Relaxed structures: I4/m Nb5Se4(100) on F-43m AlAs(110)

2 cells of Nb5Se4(100) on 3 of AlAs(110), with [001] along [1-1-2]; the film is strained by +0.8% and −0.9% in the plane and +0.0% along its normal. The learned potential PET-MAD placed the film on the substrate, for up to three pairs of terminations. DFT then relaxed up to 6 Å on each side of the interface, with the rest of the substrate held and the rest of the film rigid, and the same atoms of each slab alone.

The interface (27 Al, 27 As, 30 Nb and 24 Se atoms), relaxed in r2SCAN+rVV10:
108
Lattice="4.0073 5.6672 0 -8.0146 5.6672 0 0 0 48" pbc="T T F"
As -2.008 4.08 6.954
As 2 4.08 6.954
As -2.008 9.747 6.954
Al -4.011 5.238 7.634
Al -0.003 5.238 7.634
Al -4.011 10.905 7.634
Al -2.003 2.849 9.076
Al 2.004 2.848 9.076
Al -2.003 8.516 9.076
As -0.001 1.425 9.19
As -4.008 7.093 9.19
As -0.001 7.093 9.19
As -2.003 4.222 11.153
As 2.005 4.222 11.153
Al -4.006 5.652 11.193
Al 0.001 5.652 11.193
As -2.003 9.889 11.153
Al -4.006 11.32 11.193
As 0 1.417 13.175
Al -2.004 2.834 13.175
Al 2.004 2.834 13.175
As -4.007 7.084 13.175
As 0 7.084 13.175
Al -2.004 8.501 13.175
Al 0 0 15.179
As -6.011 4.25 15.179
As -2.004 4.25 15.179
As 2.004 4.25 15.179
Al -4.007 5.667 15.179
Al 0 5.667 15.179
As 0 1.417 17.183
Al -2.004 2.834 17.183
Al 2.004 2.834 17.183
As -4.007 7.084 17.183
As 0 7.084 17.183
Al -2.004 8.501 17.183
Al -4.026 11.299 19.126
As -1.981 4.244 19.224
As 1.981 4.242 19.161
Al -3.994 5.637 19.172
Al -0.008 5.709 19.225
As -2.02 9.899 19.219
Al -6.023 8.323 21.035
As -0.06 1.404 21.08
As -3.972 7.021 21.223
As 0.005 7.173 21.205
Al -1.998 2.923 21.324
Al -2.002 8.544 21.3
As 1.874 4.373 22.686
Al -3.944 11.103 22.85
Al -4.053 5.228 22.883
Al -0.011 5.933 23.361
As -1.922 4.257 23.45
As -2.056 9.717 23.49
Se -0.632 0.979 24.875
Se 1.419 3.773 25.114
Nb -1.105 3.37 26.015
Nb 0.945 6.278 26.049
Nb 1.001 1.775 26.774
Nb 3.131 4.834 26.768
Se -3.498 2.998 27.211
Se -1.469 5.807 27.187
Nb 0.664 4.278 28.047
Nb -1.341 1.49 28.098
Se -5.082 8.358 28.455
Se -7.071 5.515 28.55
Nb -1.912 4.015 29.19
Nb 0.081 6.813 29.208
Nb 0.696 2.161 29.92
Nb 2.683 4.981 29.915
Se -3.887 5.397 30.11
Se -1.888 8.219 30.112
Se -1.828 1.81 30.795
Se 0.173 4.639 30.778
Nb -6.364 5.02 31.014
Nb -4.371 7.859 30.995
Nb -3.817 3.213 31.69
Nb -1.813 6.047 31.69
Se -6.637 7.339 32.379
Se -4.633 10.172 32.379
Nb -4.377 5.738 32.947
Nb -2.374 8.572 32.947
Se -2.125 4.137 33.516
Se -0.121 6.971 33.516
Nb -6.946 5.432 34.203
Nb -4.942 8.265 34.203
Nb -4.363 3.599 34.902
Nb -2.359 6.433 34.902
Se -0.963 1.192 35.03
Se 1.04 4.026 35.03
Se -4.828 6.055 35.738
Se -2.825 8.888 35.738
Nb -1.46 3.671 35.957
Nb 0.544 6.505 35.957
Nb 1.184 1.801 36.575
Nb 3.188 4.635 36.575
Se -3.605 3.059 37.449
Se -1.602 5.893 37.449
Nb -1.376 1.491 37.729
Nb 0.628 4.325 37.729
Se -7.279 5.659 38.525
Se -5.276 8.493 38.525
Nb -1.71 3.846 39.239
Nb 0.294 6.68 39.239
Nb 0.314 2.414 39.745
Nb 2.317 5.248 39.745
Se -1.977 1.909 41.113
Se 0.027 4.742 41.113

The strained slab of I4/m Nb5Se4(100) alone (30 Nb and 24 Se atoms), relaxed in r2SCAN+rVV10:
54
Lattice="4.0073 5.6672 0 -8.0146 5.6672 0 0 0 30.24" pbc="T T F"
Se -0.732 1.019 6.977
Se 1.27 3.854 6.984
Nb -1.036 3.34 8.323
Nb 0.985 6.2 8.324
Nb 0.987 1.927 8.855
Nb 2.993 4.763 8.856
Se -1.473 5.794 9.447
Se -3.488 2.968 9.472
Nb -1.335 1.447 10.299
Nb 0.669 4.28 10.298
Se -7.094 5.518 10.632
Se -5.088 8.35 10.626
Nb -1.901 3.985 11.43
Nb 0.09 6.8 11.43
Nb 0.735 2.114 12.1
Nb 2.733 4.939 12.099
Se -3.888 5.377 12.312
Se -1.885 8.209 12.312
Se -1.802 1.776 13
Se 0.205 4.607 13.008
Nb -6.371 5.009 13.18
Nb -4.373 7.846 13.179
Nb -3.806 3.191 13.879
Nb -1.802 6.025 13.879
Se -6.626 7.317 14.567
Se -4.622 10.15 14.567
Nb -4.366 5.716 15.136
Nb -2.362 8.55 15.136
Se -2.113 4.115 15.705
Se -0.11 6.949 15.705
Nb -6.934 5.41 16.392
Nb -4.931 8.243 16.392
Nb -4.351 3.577 17.091
Nb -2.348 6.41 17.091
Se -0.952 1.17 17.219
Se 1.052 4.004 17.219
Se -4.817 6.033 17.926
Se -2.813 8.866 17.926
Nb -1.448 3.65 18.145
Nb 0.555 6.483 18.145
Nb 1.195 1.779 18.763
Nb 3.199 4.613 18.763
Se -3.594 3.037 19.637
Se -1.59 5.871 19.637
Nb -1.365 1.469 19.918
Nb 0.639 4.303 19.918
Se -7.268 5.637 20.714
Se -5.264 8.471 20.714
Nb -1.698 3.824 21.428
Nb 0.305 6.658 21.428
Nb 0.325 2.392 21.934
Nb 2.329 5.226 21.934
Se -1.965 1.887 23.301
Se 0.038 4.721 23.301
